Relaxed point defects in C2H2NS (P21/c)

Each is one defect in a periodic cell, named by the atoms that it adds and removes. Nearby atoms may have rearranged, and its site needn't be the most stable one. Unless it was free, the lattice is the bulk crystal's, which may come from another functional.

One C vacancy (C47H48N24S24, charge +2), loosely relaxed in r2SCAN+rVV10:
143
Lattice="-5.9362 0 9.5152 -6.6498 0 -9.4038 0 -14.5765 0" pbc="T T T"
C -5.687 -11.72 -7.922
H -7.288 -7.652 -7.91
S -5.596 -1.054 -7.879
C -7.137 -5.602 -7.691
C -6.102 -14.092 -7.585
N -7.562 -6.859 -7.311
H -7.274 -3.52 -7.08
C -6.504 -11.286 -6.884
C -7.583 -4.535 -6.866
N -7.015 -13.837 -6.607
H -6.605 -10.232 -6.633
C -8.406 -7.15 -6.286
S -4.488 -8.643 -6.21
S -7.48 -12.333 -6.032
H -7.208 -0.059 -5.94
N -4.437 -6.009 -5.787
C -8.418 -4.805 -5.828
N -8.824 -6.079 -5.566
H -4.409 -3.984 -5.335
S -4.008 -12.47 -5.154
H -8.819 -4.039 -5.17
H -5.018 -6.19 -4.944
H -9.419 -6.245 -4.733
S -7.001 -1.733 -4.582
H -5.63 -8.475 -4.287
H -6.22 -10.676 -3.851
H -3.931 -14.278 -3.688
N -6.263 -8.64 -3.482
C -2.499 -9.886 -3.36
C -3.649 -1.724 -3.368
H -8.017 -14.136 -3.256
C -6.676 -9.908 -3.231
C -7.93 -1.616 -3.202
S -6.192 -6.005 -3.074
N -4.154 -0.479 -3.049
C -6.7 -7.563 -2.771
C -2.461 -7.557 -2.832
S -10.551 -6.113 -2.787
N -8.373 -0.382 -2.775
H -3.664 -3.783 -2.655
H -7.971 -3.712 -2.613
C -4.039 -2.778 -2.495
C -8.324 -2.712 -2.388
C -3.345 -10.173 -2.332
H -3.697 -11.183 -2.161
C -7.563 -10.179 -2.239
H -7.888 -11.19 -2.026
C -4.999 -0.188 -2.027
S -5.585 -13.213 -1.784
N -7.586 -7.852 -1.777
N -3.294 -7.857 -1.8
C -9.233 -0.137 -1.747
S -1.316 -13.369 -1.554
C -3.767 -9.111 -1.486
C -4.865 -2.502 -1.451
S -9.736 -13.163 -1.393
C -8.033 -9.105 -1.431
C -9.162 -2.491 -1.339
H -7.854 -7.06 -1.163
H -3.545 -7.072 -1.169
N -1.214 -1.427 -1.156
N -5.327 -1.24 -1.235
N -9.621 -1.24 -1.059
H -1.196 -3.467 -0.761
H -9.519 -3.286 -0.691
H -5.194 -3.254 -0.739
H -5.932 -1.076 -0.407
H -1.825 -1.266 -0.332
S -4.788 -9.308 -0.177
H -10.234 -1.094 -0.243
S -9.053 -9.289 -0.119
S -0.698 -9.525 0.09
H -2.589 -13.561 0.207
H -6.506 -13.38 0.231
S -7.792 -5.27 0.218
S -3.54 -5.288 0.184
H -10.919 -13.234 0.41
S -12.099 -5.421 0.483
H -3.216 -11.355 0.59
H -6.997 -11.165 0.691
N -3.16 -13.379 1.058
N -7.086 -13.2 1.074
H -10.994 -11.017 1.053
N -11.535 -13.006 1.229
H -4.739 -7.541 1.206
C -3.541 -12.1 1.31
C -7.444 -11.92 1.332
H -8.939 -7.53 1.279
C -4.548 -5.498 1.5
S -7.108 -1.266 1.469
C -8.748 -5.487 1.566
S -2.956 -1.41 1.576
C -7.547 -14.266 1.786
N -4.986 -6.76 1.841
C -3.464 -14.427 1.876
N -9.178 -6.751 1.919
H -4.681 -3.424 2.141
H -8.844 -3.423 2.243
C -8.304 -11.625 2.348
C -4.997 -4.441 2.334
C -4.294 -11.794 2.407
C -9.171 -4.439 2.431
H -4.619 -10.776 2.589
H -8.592 -10.603 2.559
N -8.42 -13.949 2.786
C -5.818 -7.068 2.871
N -4.213 -14.099 2.965
C -9.982 -7.059 2.967
C -8.832 -12.685 3.122
S -6.316 -8.634 3.175
C -4.689 -12.842 3.284
S -2.245 -8.721 3.441
C -5.821 -4.731 3.376
H -8.705 -0.155 3.405
C -9.98 -4.731 3.484
N -6.209 -6.008 3.627
H -4.433 -0.3 3.621
H -6.211 -3.978 4.054
H -6.795 -6.183 4.466
S -5.676 -12.631 4.614
S -8.579 -1.903 4.83
S -4.396 -2.059 4.96
H -7.419 -8.447 5.084
H -3.471 -8.519 5.264
H -8.063 -10.639 5.467
H -4.081 -10.725 5.615
N -8.005 -8.618 5.926
H -5.635 -14.415 6.003
N -4.069 -8.711 6.093
C -4.442 -9.986 6.323
C -5.423 -1.882 6.262
S -7.89 -5.996 6.381
N -5.882 -0.632 6.622
C -4.436 -7.663 6.885
H -5.545 -3.967 6.877
C -5.878 -2.956 7.076
C -5.243 -10.305 7.383
H -5.556 -11.327 7.558
C -6.74 -0.354 7.636
N -5.267 -7.997 7.919
C -6.736 -2.697 8.099
C -5.672 -9.268 8.241
H -5.497 -7.224 8.578

One C vacancy (C47H48N24S24, charge +1, atomic moments summing to 0.6 μB), loosely relaxed in r2SCAN+rVV10:
143
Lattice="-5.9362 0 9.5152 -6.6498 0 -9.4038 0 -14.5765 0" pbc="T T T"
C -5.738 -11.816 -7.954
H -7.322 -7.592 -7.961
C -7.148 -5.547 -7.694
C -5.976 -14.194 -7.513
N -7.575 -6.81 -7.335
H -7.3 -3.472 -7.065
C -6.568 -11.391 -6.954
C -7.604 -4.49 -6.86
H -6.758 -10.335 -6.767
N -6.865 -13.951 -6.514
S -4.556 -8.626 -6.266
C -8.409 -7.114 -6.306
S -7.403 -12.46 -5.955
H -7.061 -0.175 -5.86
N -4.461 -5.996 -5.828
C -8.436 -4.775 -5.824
N -8.829 -6.053 -5.571
H -4.412 -3.972 -5.376
H -8.843 -4.02 -5.156
S -3.915 -12.537 -5.031
H -5.043 -6.171 -4.987
H -9.411 -6.227 -4.729
S -6.955 -1.848 -4.487
H -5.641 -8.45 -4.329
H -6.195 -10.653 -3.896
H -3.893 -14.315 -3.683
N -6.26 -8.62 -3.513
C -2.522 -9.868 -3.365
C -6.663 -9.894 -3.27
C -3.621 -1.766 -3.344
H -7.964 -14.211 -3.211
S -6.206 -5.986 -3.098
C -7.914 -1.686 -3.134
N -4.123 -0.518 -3.037
C -6.703 -7.55 -2.799
C -2.504 -7.534 -2.849
S -10.489 -6.051 -2.794
N -8.347 -0.438 -2.731
H -3.654 -3.824 -2.629
H -8.003 -3.767 -2.508
C -4.024 -2.817 -2.473
C -7.55 -10.173 -2.279
C -3.367 -10.151 -2.337
C -8.344 -2.758 -2.308
H -3.704 -11.165 -2.157
H -7.871 -11.187 -2.072
C -4.983 -0.224 -2.03
S -5.577 -13.249 -1.795
N -7.585 -7.85 -1.805
N -3.35 -7.837 -1.828
C -9.222 -0.156 -1.725
S -1.328 -13.356 -1.6
C -8.031 -9.107 -1.464
C -3.806 -9.094 -1.494
S -9.714 -13.172 -1.413
C -4.862 -2.536 -1.441
C -9.194 -2.504 -1.277
H -7.854 -7.062 -1.184
H -3.597 -7.053 -1.192
N -1.202 -1.406 -1.166
N -5.322 -1.271 -1.237
N -9.638 -1.242 -1.027
H -1.174 -3.44 -0.745
H -5.202 -3.285 -0.732
H -9.569 -3.28 -0.616
H -5.935 -1.1 -0.415
H -1.812 -1.24 -0.343
S -9.051 -9.306 -0.16
S -4.814 -9.293 -0.178
H -10.252 -1.083 -0.21
S -0.797 -9.369 0.011
H -2.514 -13.527 0.236
H -6.55 -13.391 0.233
S -7.78 -5.285 0.199
S -3.545 -5.285 0.188
H -10.84 -13.326 0.459
S -12.102 -5.344 0.491
H -3.166 -11.324 0.618
H -7.064 -11.179 0.708
H -11.13 -11.099 0.943
N -3.09 -13.348 1.083
N -7.113 -13.218 1.084
H -8.97 -7.529 1.242
H -4.753 -7.53 1.205
N -11.443 -13.122 1.283
C -3.5 -12.074 1.329
C -7.486 -11.941 1.358
C -8.755 -5.489 1.535
C -4.556 -5.488 1.5
S -7.091 -1.282 1.471
S -2.912 -1.386 1.585
S -11.431 -1.168 1.686
C -7.549 -14.289 1.804
N -4.998 -6.749 1.842
C -3.417 -14.402 1.882
N -9.204 -6.748 1.881
H -4.691 -3.414 2.142
H -8.839 -3.423 2.208
C -5.008 -4.431 2.336
C -4.282 -11.779 2.403
C -8.327 -11.661 2.39
C -9.175 -4.436 2.394
H -4.622 -10.766 2.582
H -8.627 -10.642 2.606
N -8.393 -13.991 2.829
C -10.018 -7.053 2.924
C -5.83 -7.056 2.873
N -4.191 -14.086 2.957
C -8.812 -12.729 3.188
S -6.327 -8.622 3.179
C -4.675 -12.831 3.277
S -2.237 -8.686 3.415
C -9.987 -4.723 3.445
C -5.833 -4.72 3.376
H -8.651 -0.203 3.453
N -6.224 -5.997 3.629
H -4.418 -0.291 3.604
H -6.227 -3.967 4.054
H -6.811 -6.17 4.467
S -5.661 -12.635 4.606
S -8.542 -1.958 4.864
S -4.367 -2.056 4.967
H -7.445 -8.426 5.084
H -3.449 -8.481 5.265
H -8.073 -10.621 5.47
H -4.153 -10.669 5.598
N -8.041 -8.597 5.917
H -5.618 -14.41 5.984
N -4.058 -8.654 6.087
C -4.492 -9.919 6.305
C -5.397 -1.874 6.268
S -7.928 -5.972 6.371
N -5.864 -0.622 6.612
C -4.408 -7.598 6.871
H -5.51 -3.952 6.905
C -5.85 -2.94 7.092
C -5.318 -10.21 7.345
H -5.67 -11.221 7.512
C -6.734 -0.336 7.616
N -5.258 -7.904 7.891
C -6.715 -2.675 8.107
C -5.726 -9.159 8.207
H -5.487 -7.124 8.539

One H vacancy (C48H47N24S24, charge -1), loosely relaxed in r2SCAN+rVV10:
143
Lattice="-5.9362 0 9.5152 -6.6498 0 -9.4038 0 -14.5765 0" pbc="T T T"
H -7.31 -7.656 -8.154
C -7.049 -5.631 -7.8
N -7.532 -6.884 -7.497
C -5.738 -0.235 -7.537
C -6.517 -12.172 -7.448
H -6.792 -11.126 -7.431
H -7.07 -3.579 -7.072
C -7.445 -4.586 -6.921
N -6.568 -14.341 -6.551
C -8.372 -7.191 -6.472
C -6.97 -13.037 -6.435
S -4.614 -8.54 -6.388
N -4.405 -5.936 -5.852
C -8.271 -4.875 -5.883
H -6.84 -0.43 -5.809
N -8.726 -6.142 -5.683
H -4.314 -3.919 -5.364
H -8.601 -4.132 -5.162
S -7.95 -12.592 -5.133
H -5.017 -6.098 -5.029
S -4.021 -12.642 -4.895
H -9.319 -6.309 -4.848
H -5.741 -8.277 -4.513
H -6.457 -10.459 -4.197
S -7.029 -2.053 -4.21
N -6.331 -8.447 -3.676
H -8.146 -14.193 -3.617
H -3.874 -14.368 -3.451
C -6.78 -9.715 -3.473
C -2.666 -9.867 -3.391
S -6.165 -5.833 -3.141
C -3.604 -1.819 -3.107
S -10.436 -6.044 -2.962
C -6.684 -7.4 -2.884
C -8.011 -1.578 -2.944
N -8.42 -0.27 -2.853
C -2.561 -7.545 -2.831
N -4.109 -0.571 -2.807
C -3.508 -10.142 -2.361
C -7.595 -10.011 -2.429
H -3.684 -3.882 -2.432
H -7.958 -11.021 -2.277
C -4.044 -2.875 -2.265
H -3.872 -11.148 -2.19
C -9.258 -14.335 -1.905
S -9.778 -12.752 -1.94
N -7.516 -7.712 -1.855
H -8.195 -3.477 -1.912
C -8.477 -2.433 -1.911
N -3.413 -7.837 -1.812
C -4.976 -0.276 -1.802
S -1.418 -13.235 -1.655
S -5.51 -13.295 -1.517
C -3.907 -9.086 -1.496
C -7.994 -8.968 -1.549
C -4.919 -2.602 -1.263
H -3.626 -7.061 -1.158
H -7.738 -6.942 -1.196
N -5.363 -1.338 -1.047
N -0.959 -1.187 -0.965
C -9.267 -1.923 -0.923
N -9.646 -0.618 -0.921
H -5.309 -3.358 -0.59
H -0.701 -3.159 -0.36
S -0.73 -9.382 -0.176
S -4.913 -9.284 -0.18
S -8.991 -9.183 -0.229
H -5.969 -1.171 -0.221
H -10.274 -0.198 -0.152
H -9.659 -2.507 -0.095
H -1.569 -1.02 -0.142
S -7.662 -5.209 0.231
H -6.796 -13.54 0.274
H -2.401 -13.401 0.348
H -11.293 -12.062 0.265
S -3.502 -5.32 0.268
S -11.984 -5.423 0.396
H -7.637 -11.39 0.518
H -3.06 -11.217 0.721
N -11.255 -13.982 1.004
N -7.42 -13.377 1.087
C -11.659 -12.694 1.071
N -3.016 -13.239 1.167
H -8.924 -7.454 1.196
H -4.794 -7.539 1.245
C -7.918 -12.125 1.265
C -3.457 -11.976 1.386
C -4.508 -5.514 1.584
C -8.648 -5.43 1.556
S -2.875 -1.287 1.63
S -7.001 -1.348 1.739
C -7.673 -14.408 1.936
C -3.407 -14.305 1.914
N -5.005 -6.762 1.899
N -9.136 -6.685 1.861
S -11.184 -1.852 2.013
C -8.715 -11.84 2.325
H -4.536 -3.453 2.281
H -8.688 -3.377 2.272
C -4.342 -11.709 2.382
C -9.04 -4.387 2.436
H -9.109 -10.842 2.47
C -4.904 -4.458 2.45
H -4.703 -10.703 2.55
N -4.286 -14.013 2.909
C -5.858 -7.052 2.918
C -9.987 -6.986 2.877
N -8.505 -14.111 2.968
C -4.792 -12.768 3.215
S -2.247 -8.754 3.191
S -6.425 -8.603 3.178
C -9.028 -12.868 3.257
C -9.888 -4.671 3.459
C -5.747 -4.731 3.48
H -4.528 -0.218 3.547
N -6.208 -5.992 3.693
H -8.668 -0.293 3.654
H -6.095 -3.976 4.178
S -5.864 -12.584 4.483
H -6.809 -6.16 4.524
S -4.383 -1.948 4.998
H -3.385 -8.486 5.082
H -7.545 -8.436 5.078
S -8.479 -2.009 5.132
H -4.09 -10.662 5.406
H -8.25 -10.622 5.428
H -5.698 -14.302 5.943
N -8.146 -8.605 5.908
N -3.993 -8.649 5.907
C -4.449 -9.915 6.106
S -7.934 -5.994 6.422
C -5.307 -1.715 6.366
N -5.841 -0.474 6.646
C -4.347 -7.6 6.695
C -5.292 -10.202 7.131
H -5.198 -3.725 7.183
H -5.651 -11.21 7.293
C -5.598 -2.729 7.319
N -5.195 -7.905 7.712
C -6.668 -0.167 7.682
C -5.682 -9.161 8.014
H -5.407 -7.137 8.379
C -6.38 -2.433 8.39

One N vacancy (C48H48N23S24, charge +1), loosely relaxed in r2SCAN+rVV10:
143
Lattice="-5.9362 0 9.5152 -6.6498 0 -9.4038 0 -14.5765 0" pbc="T T T"
H -7.229 -7.509 -8.122
C -5.8 -11.589 -7.948
C -7.017 -5.471 -7.813
N -7.48 -6.728 -7.489
S -5.721 -0.819 -7.502
C -5.937 -13.769 -7.404
H -7.174 -3.397 -7.183
C -7.489 -4.413 -6.988
C -6.705 -11.611 -6.912
C -6.836 -12.948 -6.49
H -7.215 -10.751 -6.501
C -8.364 -7.027 -6.498
S -4.659 -8.657 -6.4
C -8.361 -4.696 -5.986
N -4.391 -6.069 -5.834
N -8.778 -5.967 -5.756
S -7.831 -13.543 -5.305
H -4.209 -4.079 -5.281
H -8.789 -3.944 -5.33
S -3.966 -12.574 -4.977
H -4.998 -6.242 -5.01
H -9.383 -6.138 -4.93
H -7.166 -0.719 -4.865
H -5.777 -8.469 -4.494
S -6.907 -2.047 -4.279
H -6.425 -10.66 -4.129
N -6.383 -8.64 -3.668
H -3.894 -14.324 -3.618
C -6.819 -9.909 -3.449
C -2.641 -9.853 -3.4
C -3.586 -1.766 -3.251
S -6.242 -6.019 -3.182
H -7.839 -14.336 -3.03
S -10.42 -5.949 -2.971
N -4.1 -0.52 -2.953
C -6.771 -7.582 -2.908
C -7.914 -1.819 -2.925
C -2.578 -7.531 -2.84
N -8.271 -0.559 -2.562
H -3.572 -3.812 -2.5
C -7.671 -10.191 -2.43
C -3.484 -10.14 -2.375
C -3.955 -2.808 -2.355
H -8.126 -3.901 -2.343
H -8.015 -11.201 -2.249
H -3.832 -11.152 -2.205
C -8.409 -2.875 -2.141
N -7.625 -7.88 -1.892
C -4.955 -0.223 -1.941
N -3.439 -7.835 -1.833
S -5.583 -13.262 -1.727
S -1.269 -13.298 -1.605
C -8.092 -9.136 -1.572
C -9.203 -0.227 -1.614
C -3.915 -9.091 -1.518
S -9.679 -13.233 -1.428
C -4.785 -2.525 -1.316
H -7.852 -7.104 -1.244
H -3.665 -7.061 -1.179
C -9.271 -2.571 -1.122
N -5.27 -1.268 -1.132
N -1.122 -1.343 -1.146
N -9.668 -1.294 -0.897
H -1.105 -3.377 -0.735
H -5.102 -3.269 -0.592
H -9.696 -3.327 -0.469
H -1.741 -1.179 -0.328
H -5.879 -1.094 -0.307
S -9.074 -9.347 -0.242
S -4.922 -9.301 -0.205
S -0.751 -9.253 -0.18
H -10.304 -1.095 -0.113
S -7.714 -5.34 0.197
S -3.547 -5.326 0.228
H -2.445 -13.483 0.252
H -6.567 -13.38 0.299
S -11.925 -5.268 0.404
H -10.703 -13.091 0.476
H -3.059 -11.28 0.669
H -7.135 -11.173 0.756
H -11.345 -10.742 1.02
N -3.05 -13.316 1.08
N -7.149 -13.213 1.14
H -8.983 -7.576 1.166
H -4.81 -7.557 1.212
N -11.296 -12.854 1.286
C -3.433 -12.039 1.35
C -7.54 -11.939 1.411
C -8.678 -5.56 1.54
C -4.551 -5.527 1.546
S -2.915 -1.364 1.543
S -7.091 -1.279 1.524
C -3.43 -14.379 1.837
N -9.179 -6.809 1.835
C -7.568 -14.289 1.859
N -5.026 -6.781 1.866
H -4.611 -3.465 2.234
H -8.639 -3.522 2.305
C -4.24 -11.757 2.408
C -8.389 -11.673 2.441
C -4.961 -4.475 2.41
C -9.028 -4.523 2.45
H -8.712 -10.661 2.65
H -4.564 -10.742 2.607
N -4.263 -14.083 2.872
N -8.418 -14 2.88
C -10.012 -7.111 2.867
C -5.86 -7.083 2.897
C -4.686 -12.823 3.239
C -8.863 -12.746 3.241
S -6.4 -8.64 3.173
S -2.26 -8.582 3.172
C -9.845 -4.814 3.495
C -5.781 -4.76 3.454
H -4.493 -0.29 3.51
H -8.66 -0.211 3.51
N -6.214 -6.029 3.68
H -6.135 -4.012 4.156
H -6.808 -6.198 4.514
S -5.676 -12.631 4.568
S -8.546 -1.966 4.926
S -4.294 -1.998 4.98
H -7.534 -8.414 5.075
H -3.42 -8.369 5.058
H -8.204 -10.601 5.423
H -4.159 -10.546 5.368
N -8.143 -8.584 5.899
N -4.016 -8.543 5.89
H -5.58 -14.36 5.963
C -4.481 -9.803 6.089
C -5.339 -1.818 6.272
S -7.952 -5.979 6.415
N -5.811 -0.566 6.606
C -4.346 -7.496 6.69
H -5.458 -3.897 6.902
C -5.306 -10.091 7.128
C -5.793 -2.885 7.093
H -5.677 -11.097 7.285
C -6.672 -0.275 7.618
N -5.187 -7.797 7.715
C -5.688 -9.047 8.014
C -6.647 -2.613 8.116
H -5.396 -7.026 8.375

One interstitial C atom (C49H48N24S24, charge +2), loosely relaxed in r2SCAN+rVV10:
145
Lattice="-5.9362 0 9.5152 -6.6498 0 -9.4038 0 -14.5765 0" pbc="T T T"
C -5.967 -11.845 -7.919
H -7.261 -7.495 -7.942
C -7.074 -5.449 -7.674
S -5.493 -1.16 -7.716
C -6.025 -14.201 -7.446
N -7.52 -6.709 -7.324
H -7.194 -3.376 -7.042
C -6.867 -11.554 -6.912
C -7.523 -4.388 -6.844
H -7.192 -10.538 -6.712
N -6.917 -13.905 -6.445
S -4.686 -8.693 -6.364
C -8.379 -6.999 -6.313
C -7.342 -12.635 -6.155
N -4.433 -6.093 -5.829
C -8.376 -4.662 -5.824
H -7.13 -0.111 -5.782
N -8.794 -5.933 -5.582
H -4.273 -4.093 -5.301
H -8.781 -3.905 -5.16
C -8.247 -12.416 -5.115
S -4.007 -12.593 -4.97
H -5.041 -6.262 -5.007
H -9.366 -6.095 -4.733
H -5.69 -8.499 -4.391
S -6.901 -1.839 -4.406
S -9.24 -12.054 -4.036
H -6.084 -10.71 -3.852
H -3.89 -14.343 -3.585
C -2.667 -9.809 -3.469
N -6.272 -8.676 -3.547
C -3.626 -1.797 -3.255
C -6.577 -9.958 -3.24
S -6.265 -6.043 -3.154
H -7.782 -14.274 -2.988
C -7.854 -1.751 -3.047
C -2.56 -7.498 -2.87
N -4.108 -0.543 -2.932
C -6.737 -7.609 -2.833
S -10.298 -5.899 -2.666
H -3.676 -3.857 -2.551
N -8.248 -0.506 -2.582
H -7.996 -3.855 -2.506
C -3.437 -10.118 -2.394
C -4.034 -2.847 -2.386
C -8.32 -2.847 -2.272
H -3.78 -11.133 -2.227
C -7.425 -10.252 -2.214
H -7.621 -11.272 -1.911
C -4.966 -0.251 -1.926
N -7.612 -7.919 -1.837
N -3.359 -7.82 -1.816
S -5.553 -13.269 -1.681
C -9.144 -0.256 -1.596
C -8.015 -9.184 -1.474
C -3.819 -9.079 -1.501
N -1.031 -1.469 -1.358
C -4.865 -2.566 -1.349
S -9.597 -13.259 -1.242
H -7.906 -7.129 -1.231
C -9.181 -2.615 -1.244
H -3.558 -7.053 -1.14
N -5.317 -1.298 -1.139
H -1.026 -3.515 -0.999
N -9.609 -1.351 -0.953
H -11.97 -7.007 -0.751
H -9.583 -3.407 -0.62
H -5.211 -3.316 -0.643
H -1.658 -1.327 -0.546
H -5.917 -1.12 -0.311
S -9.096 -9.405 -0.23
S -4.78 -9.308 -0.155
H -2.395 -13.645 -0.061
H -10.24 -1.199 -0.148
S -0.74 -9.263 -0.02
S -7.723 -5.39 0.219
S -3.498 -5.312 0.235
H -3.068 -11.458 0.264
H -6.524 -13.375 0.371
H -10.904 -13.298 0.545
S -12.007 -5.24 0.525
N -2.97 -13.458 0.798
H -7.13 -11.169 0.809
C -3.375 -12.191 1.005
H -11.459 -11.072 0.975
N -7.095 -13.206 1.22
H -9.012 -7.614 1.195
H -4.738 -7.56 1.219
N -11.55 -13.109 1.336
S -2.784 -1.493 1.373
C -7.519 -11.94 1.469
C -8.704 -5.596 1.55
C -4.523 -5.525 1.536
C -3.266 -14.507 1.63
S -6.999 -1.269 1.62
C -7.501 -14.288 1.944
N -9.217 -6.843 1.852
N -4.982 -6.783 1.861
C -4.111 -11.857 2.113
H -4.647 -3.457 2.193
H -4.44 -10.839 2.289
H -8.682 -3.552 2.295
C -9.066 -4.553 2.449
C -4.975 -4.471 2.377
C -8.389 -11.679 2.483
N -3.993 -14.149 2.736
H -8.748 -10.672 2.664
C -10.048 -7.14 2.884
C -5.842 -7.087 2.866
N -8.356 -14 2.964
C -4.424 -12.886 3.019
S -6.399 -8.65 3.112
C -8.853 -12.756 3.286
S -2.246 -8.565 3.404
C -5.806 -4.762 3.409
H -4.183 -0.331 3.435
C -9.89 -4.836 3.491
N -6.215 -6.038 3.646
H -8.613 -0.219 3.583
H -6.201 -4.015 4.091
S -5.179 -12.602 4.516
H -6.829 -6.204 4.465
S -4.158 -2.038 4.797
S -8.566 -1.99 4.935
H -7.608 -8.362 4.981
H -3.621 -8.17 5.11
H -4.64 -10.221 5.169
H -8.285 -10.543 5.314
N -8.189 -8.537 5.823
H -5.395 -14.43 5.862
N -4.231 -8.351 5.929
C -4.792 -9.577 6.027
C -5.215 -1.896 6.08
S -7.939 -5.945 6.388
N -5.681 -0.65 6.444
H -5.351 -3.992 6.655
C -4.386 -7.387 6.873
C -5.687 -2.983 6.861
C -5.515 -9.943 7.117
H -5.949 -10.931 7.202
C -6.564 -0.389 7.442
S -7.091 -13.406 7.744
N -5.181 -7.739 7.923
C -6.556 -2.735 7.878
C -5.746 -8.974 8.133

One interstitial C atom (C49H48N24S24, charge -2), loosely relaxed in r2SCAN+rVV10:
145
Lattice="-5.9362 0 9.5152 -6.6498 0 -9.4038 0 -14.5765 0" pbc="T T T"
H -7.169 -7.444 -8.308
C -6.035 -12.171 -8.097
C -6.853 -5.425 -7.993
N -7.375 -6.654 -7.668
C -5.927 -0.014 -7.648
H -7.187 -10.683 -7.251
H -6.83 -3.358 -7.324
C -6.934 -11.736 -7.184
C -7.241 -4.348 -7.149
C -8.252 -6.921 -6.659
C -6.858 -0.074 -6.641
S -4.68 -8.613 -6.327
H -7.062 -1.09 -6.338
C -7.542 -12.452 -6.054
C -8.104 -4.593 -6.125
N -8.59 -5.84 -5.899
N -7.486 -13.746 -5.812
N -4.47 -6.004 -5.819
H -4.404 -3.982 -5.356
H -8.447 -3.823 -5.441
H -9.192 -6.003 -5.073
S -8.435 -11.475 -4.965
H -5.095 -6.177 -5.005
S -4.117 -12.681 -4.883
H -5.765 -8.548 -4.366
S -6.498 -2.306 -4.265
H -6.203 -10.77 -3.768
H -7.901 -14.552 -3.732
N -6.345 -8.709 -3.525
H -3.897 -14.361 -3.432
C -2.657 -9.881 -3.357
C -6.694 -9.991 -3.201
S -6.286 -6.059 -3.184
S -10.358 -5.941 -3.16
C -7.671 -1.956 -3.145
C -3.568 -1.792 -3.018
N -8.165 -0.665 -3.003
C -6.779 -7.623 -2.835
C -2.577 -7.548 -2.831
N -4.08 -0.542 -2.743
H -7.866 -3.966 -2.352
C -3.485 -10.148 -2.313
C -8.195 -2.94 -2.263
H -3.548 -3.822 -2.246
H -3.835 -11.156 -2.125
C -7.531 -10.223 -2.14
C -3.936 -2.821 -2.109
C -9.036 -0.271 -2.018
H -7.831 -11.237 -1.907
S -9.577 -13.288 -1.801
N -7.637 -7.883 -1.821
N -3.43 -7.832 -1.813
C -4.954 -0.24 -1.746
S -1.416 -13.122 -1.603
S -5.548 -13.274 -1.513
C -3.897 -9.084 -1.464
C -8.05 -9.145 -1.407
C -9.066 -2.551 -1.3
H -7.891 -7.085 -1.219
H -3.648 -7.052 -1.168
N -9.441 -1.259 -1.178
C -4.803 -2.534 -1.106
N -5.309 -1.284 -0.953
N -1.072 -1.1 -0.955
H -9.503 -3.227 -0.57
H -5.148 -3.272 -0.39
H -10.085 -1.042 -0.365
S -0.642 -9.2 -0.299
H -0.78 -3.054 -0.314
S -9.107 -9.269 -0.107
S -4.893 -9.26 -0.142
H -5.924 -1.113 -0.134
H -1.659 -0.926 -0.121
S -11.767 -5.281 0.208
S -7.679 -5.333 0.29
S -3.501 -5.326 0.291
H -10.826 -13.523 0.432
H -6.792 -13.525 0.35
H -2.456 -13.419 0.375
H -7.605 -11.368 0.631
H -11.6 -11.445 0.696
H -3.175 -11.258 0.657
N -7.408 -13.367 1.167
N -3.096 -13.258 1.172
N -11.402 -13.402 1.263
C -3.564 -11.998 1.347
H -8.957 -7.553 1.268
H -4.777 -7.531 1.278
S -11.118 -1.478 1.336
C -7.909 -12.116 1.355
C -8.691 -5.522 1.604
C -4.505 -5.506 1.606
S -3.013 -1.296 1.643
S -7.062 -1.36 1.752
C -3.488 -14.304 1.947
N -9.174 -6.774 1.924
N -4.999 -6.751 1.926
C -7.71 -14.413 1.979
C -4.454 -11.706 2.329
H -8.777 -3.451 2.269
H -4.534 -3.444 2.306
C -8.743 -11.844 2.388
H -9.149 -10.851 2.527
H -4.826 -10.7 2.466
C -9.111 -4.465 2.456
C -4.906 -4.449 2.467
C -10.041 -7.067 2.931
C -5.861 -7.04 2.936
N -8.562 -14.128 2.998
N -4.327 -13.982 2.972
S -2.15 -8.463 3.039
C -4.843 -12.735 3.226
S -6.418 -8.589 3.206
C -9.087 -12.887 3.292
C -9.964 -4.737 3.478
C -5.756 -4.718 3.493
H -4.552 -0.171 3.636
N -6.224 -5.977 3.701
H -8.753 -0.321 3.662
H -6.097 -3.959 4.192
S -5.89 -12.511 4.512
H -6.829 -6.145 4.528
H -3.252 -8.413 4.963
S -4.464 -1.893 5.025
H -7.552 -8.448 5.093
S -8.524 -2.027 5.169
H -3.944 -10.605 5.354
H -8.237 -10.642 5.471
N -3.857 -8.576 5.794
N -8.153 -8.613 5.923
H -5.721 -14.216 5.992
C -4.313 -9.838 6.029
S -7.962 -5.993 6.406
C -5.386 -1.648 6.406
C -4.233 -7.504 6.539
N -5.889 -0.39 6.685
C -5.156 -10.096 7.062
H -5.269 -3.645 7.235
H -5.509 -11.102 7.254
C -5.676 -2.65 7.357
N -5.09 -7.782 7.556
C -6.722 -0.08 7.713
C -5.57 -9.03 7.903
H -5.306 -6.997 8.198
C -6.445 -2.336 8.439
